Relaxed structures: F-43m CdSe(110) on I4/mmm Bi2O2Se(103)

4 cells of CdSe(110) on 3 of Bi2O2Se(103), with [1-11] along [3-3-1]; the film is strained by −2.3% and −4.7% in the plane and +4.0% along its normal. The learned potential PET-MAD placed the film on the substrate, for up to three pairs of terminations. DFT then relaxed up to 6 Å on each side of the interface, with the rest of the substrate held and the rest of the film rigid, and the same atoms of each slab alone.

The interface (48 Bi, 44 Cd, 48 O and 68 Se atoms), relaxed in r2SCAN+rVV10:
208
Lattice="-5.8267 -8.4443 0 5.8267 -8.4443 0 0 0 60.48" pbc="T T F"
O -1.971 -10.204 7.379
O 1.914 -10.204 7.379
O -0.029 -1.759 7.379
Bi -1.965 -12.443 7.908
Bi 1.919 -12.443 7.908
Bi -0.023 -3.998 7.908
Se -0.012 -14.897 8.173
Bi -3.964 -9.367 8.212
Bi -0.08 -9.367 8.212
Bi 3.804 -9.367 8.212
Se -1.955 -6.453 8.173
Se 1.93 -6.453 8.173
O -0.02 -11.511 8.717
O -1.963 -3.067 8.717
O 1.922 -3.067 8.717
O -1.952 -12.75 10.103
O 1.933 -12.75 10.103
O -0.009 -4.306 10.103
Bi -3.889 -6.596 10.506
Bi -0.004 -6.596 10.506
Bi 3.88 -6.596 10.506
Se -1.916 -9.255 10.737
Se 1.968 -9.255 10.737
Se 0.026 -0.81 10.737
Bi -0.011 -11.906 11.056
Bi -1.953 -3.462 11.056
Bi 1.931 -3.462 11.056
O -0.008 -14.091 11.524
O -1.95 -5.647 11.524
O 1.934 -5.647 11.524
O -3.885 -7.039 12.888
O 0 -7.039 12.888
O 3.885 -7.039 12.888
Bi -3.884 -9.292 13.424
Bi 0 -9.292 13.424
Bi 3.885 -9.292 13.424
Se -1.942 -11.931 13.591
Se 1.942 -11.931 13.591
Se 0 -3.487 13.591
Bi 0 -14.57 13.758
Bi -1.942 -6.126 13.758
Bi 1.942 -6.126 13.758
O 0 -16.823 14.294
O -1.942 -8.379 14.294
O 1.942 -8.379 14.294
O -3.884 -9.719 15.7
O 0 -9.719 15.7
O 3.885 -9.719 15.7
Bi 0 -11.972 16.235
Bi -1.942 -3.528 16.235
Bi 1.942 -3.528 16.235
Se -3.884 -6.167 16.403
Se 0 -6.167 16.403
Se 3.885 -6.167 16.403
Bi -1.942 -8.806 16.57
Bi 1.942 -8.806 16.57
Bi 0 -0.362 16.57
O -1.942 -11.059 17.105
O 1.942 -11.059 17.105
O 0 -2.615 17.105
O 0 -12.4 18.511
O -1.942 -3.955 18.511
O 1.942 -3.955 18.511
Bi 0 -14.653 19.047
Bi -1.942 -6.208 19.047
Bi 1.942 -6.208 19.047
Se -3.884 -8.848 19.214
Se 0 -8.848 19.214
Se 3.885 -8.848 19.214
Bi -1.942 -11.487 19.381
Bi 1.942 -11.487 19.381
Bi 0 -3.042 19.381
O -1.942 -13.74 19.917
O 1.942 -13.74 19.917
O 0 -5.295 19.917
O 0 -15.08 21.323
O -1.942 -6.636 21.323
O 1.942 -6.636 21.323
Bi -1.942 -8.889 21.858
Bi 1.942 -8.889 21.858
Bi 0 -0.444 21.858
Se 0 -11.528 22.026
Se -1.942 -3.084 22.026
Se 1.942 -3.084 22.026
Bi -3.885 -5.723 22.193
Bi 0 -5.723 22.193
Bi 3.885 -5.723 22.193
O -3.884 -7.976 22.729
O 0 -7.976 22.729
O 3.885 -7.976 22.729
O -1.966 -9.319 24.098
O 1.972 -9.304 24.132
O -0.017 -0.894 24.123
Bi -2.006 -11.624 24.65
Bi 1.935 -11.499 24.57
Bi -0.038 -3.159 24.735
Se -0.003 -14.213 24.833
Se -1.887 -5.763 24.869
Se 2.011 -5.802 24.941
Bi -3.877 -8.429 25.027
Bi -0.077 -8.377 24.991
Bi 3.912 -8.376 24.976
O -0.049 -10.644 25.418
O 3.884 -10.674 25.516
O -3.883 -10.674 25.564
O 1.844 -11.947 26.801
O -1.994 -12.009 26.94
O 0.008 -3.541 27.009
Bi 1.72 -14.08 27.264
Se -1.944 -8.458 27.446
Se 0.057 -0.11 27.573
Bi -0.071 -10.955 27.651
Bi -0.496 -6.009 27.735
Bi -3.941 -11.09 27.799
Bi 3.891 -11.062 27.792
Bi 3.745 -5.731 27.796
Se 1.92 -8.561 27.915
O -2.22 -4.86 28.232
O 0.058 -13.223 28.404
O 2.069 -4.721 28.7
Cd -5.596 -8.619 30.274
Cd 0.882 -8.798 30.363
Se -1.055 -10.678 30.497
Se -0.558 -6.609 30.522
Se 4.367 -6.645 30.549
Se -0.554 -2.661 30.497
Cd 0.083 -13.008 30.73
Cd 1.203 -4.696 30.742
Se 2.002 -12.94 32.533
Se -3.945 -8.614 32.467
Cd -2.272 -6.604 32.542
Cd 3.725 -10.931 32.598
Se 2.08 -8.884 32.726
Cd -2.258 -10.592 32.8
Cd 3.499 -6.73 33.034
Se 2.26 -4.427 33.049
Cd 0.762 -12.906 34.861
Cd -5.059 -8.764 34.863
Cd 0.677 -8.71 34.942
Se -0.953 -6.651 34.861
Se -0.885 -2.364 34.934
Se -0.837 -10.825 34.983
Cd 0.552 -4.527 35.021
Se -0.725 -15.065 35.055
Se 2.046 -12.946 37.182
Cd -2.241 -10.835 37.183
Cd 3.586 -10.835 37.183
Se -3.781 -8.724 37.182
Se 2.046 -8.724 37.182
Cd -2.241 -6.613 37.183
Cd 3.586 -6.613 37.183
Se 2.046 -4.502 37.182
Se -0.868 -15.057 39.428
Cd 0.673 -12.947 39.429
Se -0.868 -10.835 39.428
Cd -5.154 -8.724 39.429
Cd 0.673 -8.724 39.429
Se -0.868 -6.613 39.428
Cd 0.673 -4.502 39.429
Se -0.868 -2.391 39.428
Se 2.046 -12.946 41.674
Cd -2.241 -10.835 41.675
Cd 3.586 -10.835 41.675
Se -3.781 -8.724 41.674
Se 2.046 -8.724 41.674
Cd -2.241 -6.613 41.675
Cd 3.586 -6.613 41.675
Se 2.046 -4.502 41.674
Se -0.868 -15.057 43.92
Cd 0.673 -12.947 43.921
Se -0.868 -10.835 43.92
Cd -5.154 -8.724 43.921
Cd 0.673 -8.724 43.921
Se -0.868 -6.613 43.92
Cd 0.673 -4.502 43.921
Se -0.868 -2.391 43.92
Se 2.046 -12.946 46.166
Cd -2.241 -10.835 46.167
Cd 3.586 -10.835 46.167
Se -3.781 -8.724 46.166
Se 2.046 -8.724 46.166
Cd -2.241 -6.613 46.167
Cd 3.586 -6.613 46.167
Se 2.046 -4.502 46.166
Cd 0.624 -12.943 48.354
Cd -5.202 -8.72 48.354
Cd 0.624 -8.72 48.354
Cd 0.624 -4.498 48.354
Se -0.92 -15.053 48.453
Se -0.92 -10.831 48.453
Se -0.92 -6.609 48.453
Se -0.92 -2.387 48.453
Se 2.046 -12.937 50.569
Se -3.781 -8.715 50.569
Se 2.046 -8.715 50.569
Se 2.046 -4.493 50.569
Cd -2.232 -10.826 50.785
Cd 3.595 -10.826 50.785
Cd -2.232 -6.603 50.785
Cd 3.595 -6.603 50.785
Cd 0.197 -12.933 52.359
Cd -5.63 -8.711 52.359
Cd 0.197 -8.711 52.359
Cd 0.197 -4.489 52.359
Se -1.052 -15.045 53.116
Se -1.052 -10.823 53.116
Se -1.052 -6.6 53.116
Se -1.052 -2.378 53.116

The strained slab of F-43m CdSe(110) alone (44 Cd and 44 Se atoms), relaxed in r2SCAN+rVV10:
88
Lattice="-5.8267 -8.4443 0 5.8267 -8.4443 0 0 0 36" pbc="T T F"
Se -1.054 -15.05 6.558
Se -1.055 -10.828 6.558
Se -1.054 -6.606 6.558
Se -1.054 -2.384 6.558
Cd 0.195 -12.938 7.315
Cd -5.632 -8.716 7.315
Cd 0.195 -8.716 7.315
Cd 0.195 -4.494 7.315
Cd -2.233 -10.831 8.891
Cd 3.594 -10.831 8.891
Cd -2.233 -6.609 8.891
Cd 3.594 -6.609 8.891
Se 2.044 -12.943 9.104
Se -3.783 -8.721 9.104
Se 2.044 -8.721 9.104
Se 2.044 -4.498 9.104
Se -0.923 -15.059 11.223
Se -0.923 -10.836 11.223
Se -0.923 -6.614 11.223
Se -0.923 -2.392 11.223
Cd 0.622 -12.948 11.319
Cd -5.205 -8.726 11.319
Cd 0.622 -8.726 11.319
Cd 0.622 -4.504 11.319
Se 2.043 -12.952 13.508
Cd -2.243 -10.841 13.509
Cd 3.584 -10.841 13.509
Se -3.783 -8.73 13.508
Se 2.043 -8.73 13.508
Cd -2.243 -6.619 13.509
Cd 3.584 -6.619 13.509
Se 2.043 -4.507 13.508
Se -0.87 -15.063 15.754
Cd 0.67 -12.952 15.755
Se -0.87 -10.841 15.754
Cd -5.157 -8.73 15.755
Cd 0.67 -8.73 15.755
Se -0.87 -6.619 15.754
Cd 0.67 -4.508 15.755
Se -0.87 -2.396 15.754
Se 2.043 -12.952 18
Cd -2.243 -10.841 18.001
Cd 3.584 -10.841 18.001
Se -3.783 -8.73 18
Se 2.043 -8.73 18
Cd -2.243 -6.619 18.001
Cd 3.584 -6.619 18.001
Se 2.043 -4.507 18
Se -0.87 -15.063 20.245
Cd 0.67 -12.952 20.247
Se -0.87 -10.841 20.245
Cd -5.157 -8.73 20.247
Cd 0.67 -8.73 20.247
Se -0.87 -6.619 20.245
Cd 0.67 -4.508 20.247
Se -0.87 -2.396 20.245
Se 2.043 -12.952 22.491
Cd -2.243 -10.841 22.492
Cd 3.584 -10.841 22.492
Se -3.783 -8.73 22.491
Se 2.043 -8.73 22.491
Cd -2.243 -6.619 22.492
Cd 3.584 -6.619 22.492
Se 2.043 -4.507 22.491
Cd 0.622 -12.948 24.68
Cd -5.205 -8.726 24.68
Cd 0.622 -8.726 24.68
Cd 0.622 -4.504 24.68
Se -0.923 -15.059 24.778
Se -0.923 -10.836 24.778
Se -0.923 -6.614 24.778
Se -0.923 -2.392 24.778
Se 2.044 -12.943 26.895
Se -3.783 -8.721 26.895
Se 2.044 -8.721 26.895
Se 2.044 -4.499 26.895
Cd -2.234 -10.831 27.11
Cd 3.593 -10.831 27.11
Cd -2.234 -6.609 27.11
Cd 3.593 -6.609 27.11
Cd 0.195 -12.938 28.684
Cd -5.632 -8.716 28.684
Cd 0.195 -8.716 28.684
Cd 0.195 -4.494 28.684
Se -1.055 -15.05 29.442
Se -1.055 -10.828 29.442
Se -1.055 -6.606 29.442
Se -1.055 -2.384 29.442
